Relaxed structures: La2Rh3Co2B4

One point defect at a time was put into La2Rh3Co2B4: B-on-Co antisite; La vacancy; Rh-on-La antisite. The perfect cell has 33 atoms. Its lattice was held, and the atoms relaxed.

La2Rh3Co2B4 (Fmmm), relaxed in r2SCAN:
{"group": "Fmmm", "cell": {"a": 5.351, "b": 9.962, "c": 10.953}, "sites": [["B", "16m", 0, 0.1653, 0.1373], ["Co", "8f", 0.25, 0.25, 0.25], ["La", "8i", 0, 0, 0.3534], ["Rh", "4a", 0, 0, 0], ["Rh", "8e", 0.25, 0.25, 0]]}

La2Rh3Co2B4 (Fmmm), relaxed in PBEsol:
{"group": "Fmmm", "cell": {"a": 5.324, "b": 9.852, "c": 10.886}, "sites": [["B", "16m", 0, 0.1642, 0.1374], ["Co", "8f", 0.25, 0.25, 0.25], ["La", "8i", 0, 0, 0.3535], ["Rh", "4a", 0, 0, 0], ["Rh", "8e", 0.25, 0.25, 0]]}

La2Rh3Co2B4 (Fmmm), relaxed in r2SCAN+rVV10:
{"group": "Fmmm", "cell": {"a": 5.336, "b": 9.926, "c": 10.928}, "sites": [["B", "16m", 0, 0.1648, 0.1375], ["Co", "8f", 0.25, 0.25, 0.25], ["La", "8i", 0, 0, 0.3537], ["Rh", "4a", 0, 0, 0], ["Rh", "8e", 0.25, 0.25, 0]]}

A neutral B-on-Co antisite in La2Rh3Co2B4 (Fmmm), 33-atom cell, relaxed in r2SCAN:
{"group": "F222", "cell": {"a": 9.962, "b": 10.953, "c": 16.052}, "sites": [["B", "4c", 0.25, 0.25, 0.25], ["B", "16k", 0.1655, 0.1361, 0.5021], ["B", "16k", 0.1655, 0.1371, 0.8329], ["B", "16k", 0.1704, 0.1439, 0.17], ["Co", "4d", 0.25, 0.25, 0.75], ["Co", "8h", 0.25, 0.25, 0.0785], ["Co", "8h", 0.25, 0.25, 0.5855], ["La", "8f", 0, 0.1462, 0], ["La", "16k", 0.0105, 0.1474, 0.3318], ["Rh", "4b", 0, 0, 0.5], ["Rh", "8g", 0, 0, 0.1678], ["Rh", "8i", 0.25, 0.0028, 0.75], ["Rh", "16k", 0.2488, 0.0003, 0.0841]]}

A neutral B-on-Co antisite in La2Rh3Co2B4 (Fmmm), 33-atom cell, relaxed in PBEsol:
{"group": "F222", "cell": {"a": 9.852, "b": 10.886, "c": 15.972}, "sites": [["B", "4c", 0.25, 0.25, 0.25], ["B", "16k", 0.164, 0.1373, 0.8331], ["B", "16k", 0.1644, 0.1361, 0.502], ["B", "16k", 0.1694, 0.1436, 0.1706], ["Co", "4d", 0.25, 0.25, 0.75], ["Co", "8h", 0.25, 0.25, 0.079], ["Co", "8h", 0.25, 0.25, 0.5853], ["La", "8f", 0, 0.146, 0], ["La", "16k", 0.01, 0.1474, 0.3318], ["Rh", "4b", 0, 0, 0.5], ["Rh", "8g", 0, 0, 0.1679], ["Rh", "8i", 0.25, 0.0027, 0.75], ["Rh", "16k", 0.2486, 0.0005, 0.0841]]}

A neutral B-on-Co antisite in La2Rh3Co2B4 (Fmmm), 33-atom cell, relaxed in r2SCAN+rVV10:
{"group": "F222", "cell": {"a": 9.926, "b": 10.928, "c": 16.009}, "sites": [["B", "4c", 0.25, 0.25, 0.25], ["B", "16k", 0.165, 0.1373, 0.833], ["B", "16k", 0.165, 0.1364, 0.502], ["B", "16k", 0.1699, 0.144, 0.17], ["Co", "4d", 0.25, 0.25, 0.75], ["Co", "8h", 0.25, 0.25, 0.0786], ["Co", "8h", 0.25, 0.25, 0.5855], ["La", "8f", 0, 0.1459, 0], ["La", "16k", 0.01, 0.1471, 0.3319], ["Rh", "4b", 0, 0, 0.5], ["Rh", "8g", 0, 0, 0.1678], ["Rh", "8i", 0.25, 0.0027, 0.75], ["Rh", "16k", 0.2488, 0.0004, 0.0841]]}

A neutral La vacancy in La2Rh3Co2B4 (Fmmm), 33-atom cell, relaxed in r2SCAN:
{"group": "Fmm2", "cell": {"a": 9.962, "b": 16.052, "c": 10.953}, "sites": [["B", "8d", 0.1611, 0, 0.8064], ["B", "8d", 0.1673, 0, 0.5289], ["B", "16e", 0.1658, 0.1656, 0.0292], ["B", "16e", 0.1676, 0.1671, 0.3001], ["Co", "8b", 0.25, 0.25, 0.4151], ["Co", "16e", 0.2493, 0.0822, 0.9155], ["La", "4a", 0, 0, 0.0611], ["La", "8c", 0, 0.1551, 0.5081], ["La", "8c", 0, 0.1662, 0.8128], ["Rh", "4a", 0, 0, 0.6685], ["Rh", "8b", 0.25, 0.25, 0.162], ["Rh", "8c", 0, 0.1693, 0.1675], ["Rh", "16e", 0.2454, 0.0836, 0.669]]}

A neutral La vacancy in La2Rh3Co2B4 (Fmmm), 33-atom cell, relaxed in PBEsol:
{"group": "Fmm2", "cell": {"a": 9.852, "b": 15.972, "c": 10.886}, "sites": [["B", "8d", 0.1597, 0, 0.8065], ["B", "8d", 0.1648, 0, 0.5289], ["B", "16e", 0.1647, 0.1653, 0.0293], ["B", "16e", 0.1664, 0.167, 0.3004], ["Co", "8b", 0.25, 0.25, 0.4154], ["Co", "16e", 0.2499, 0.0822, 0.9154], ["La", "4a", 0, 0, 0.0569], ["La", "8c", 0, 0.1569, 0.5096], ["La", "8c", 0, 0.1663, 0.8128], ["Rh", "4a", 0, 0, 0.6681], ["Rh", "8b", 0.25, 0.25, 0.1623], ["Rh", "8c", 0, 0.169, 0.1674], ["Rh", "16e", 0.2458, 0.0835, 0.6689]]}

A neutral La vacancy in La2Rh3Co2B4 (Fmmm), 33-atom cell, relaxed in r2SCAN+rVV10:
{"group": "Fmm2", "cell": {"a": 9.926, "b": 16.009, "c": 10.928}, "sites": [["B", "8d", 0.1605, 0, 0.8068], ["B", "8d", 0.166, 0, 0.5285], ["B", "16e", 0.1656, 0.1655, 0.029], ["B", "16e", 0.1671, 0.167, 0.3004], ["Co", "8b", 0.25, 0.25, 0.4151], ["Co", "16e", 0.2497, 0.0821, 0.9154], ["La", "4a", 0, 0, 0.0606], ["La", "8c", 0, 0.1559, 0.5089], ["La", "8c", 0, 0.1661, 0.8126], ["Rh", "4a", 0, 0, 0.6684], ["Rh", "8b", 0.25, 0.25, 0.1621], ["Rh", "8c", 0, 0.1691, 0.1675], ["Rh", "16e", 0.2454, 0.0835, 0.669]]}

A neutral Rh-on-La antisite in La2Rh3Co2B4 (Fmmm), 33-atom cell, relaxed in r2SCAN:
{"group": "Fmm2", "cell": {"a": 9.962, "b": 16.052, "c": 10.953}, "sites": [["B", "8d", 0.1588, 0, 0.5204], ["B", "8d", 0.1598, 0, 0.8034], ["B", "16e", 0.1669, 0.1663, 0.2979], ["B", "16e", 0.1669, 0.1645, 0.0268], ["Co", "8b", 0.25, 0.25, 0.4124], ["Co", "16e", 0.2497, 0.0827, 0.9114], ["La", "4a", 0, 0, 0.051], ["La", "8c", 0, 0.1638, 0.8117], ["La", "8c", 0, 0.165, 0.5131], ["Rh", "4a", 0, 0, 0.3973], ["Rh", "4a", 0, 0, 0.6665], ["Rh", "8b", 0.25, 0.25, 0.1609], ["Rh", "8c", 0, 0.1668, 0.169], ["Rh", "16e", 0.2456, 0.0829, 0.6647]]}

A neutral Rh-on-La antisite in La2Rh3Co2B4 (Fmmm), 33-atom cell, relaxed in PBEsol:
{"group": "Fmm2", "cell": {"a": 9.852, "b": 15.972, "c": 10.886}, "sites": [["B", "8d", 0.1574, 0, 0.5202], ["B", "8d", 0.1581, 0, 0.8035], ["B", "16e", 0.1654, 0.1645, 0.0273], ["B", "16e", 0.1659, 0.166, 0.2987], ["Co", "8b", 0.25, 0.25, 0.4131], ["Co", "16e", 0.2495, 0.0826, 0.9116], ["La", "4a", 0, 0, 0.0483], ["La", "8c", 0, 0.1645, 0.8115], ["La", "8c", 0, 0.1652, 0.5137], ["Rh", "4a", 0, 0, 0.3925], ["Rh", "4a", 0, 0, 0.665], ["Rh", "8b", 0.25, 0.25, 0.1615], ["Rh", "8c", 0, 0.1664, 0.1689], ["Rh", "16e", 0.246, 0.0829, 0.6648]]}

A neutral Rh-on-La antisite in La2Rh3Co2B4 (Fmmm), 33-atom cell, relaxed in r2SCAN+rVV10:
{"group": "Fmm2", "cell": {"a": 9.926, "b": 16.009, "c": 10.928}, "sites": [["B", "8d", 0.1583, 0, 0.52], ["B", "8d", 0.1591, 0, 0.8036], ["B", "16e", 0.1664, 0.1645, 0.0268], ["B", "16e", 0.1664, 0.1661, 0.2984], ["Co", "8b", 0.25, 0.25, 0.4126], ["Co", "16e", 0.2496, 0.0826, 0.9115], ["La", "4a", 0, 0, 0.0506], ["La", "8c", 0, 0.1641, 0.8114], ["La", "8c", 0, 0.1652, 0.5136], ["Rh", "4a", 0, 0, 0.3951], ["Rh", "4a", 0, 0, 0.6658], ["Rh", "8b", 0.25, 0.25, 0.1611], ["Rh", "8c", 0, 0.1666, 0.1692], ["Rh", "16e", 0.2457, 0.0829, 0.6647]]}
